Relaxed crystal structures

CaFe2P2 (I4/mmm), relaxed in PBE:
{"group": "I4/mmm", "cell": {"a": 3.826, "c": 9.939}, "sites": [["Ca", "2a", 0, 0, 0], ["Fe", "4d", 0, 0.5, 0.25], ["P", "4e", 0, 0, 0.359]]}
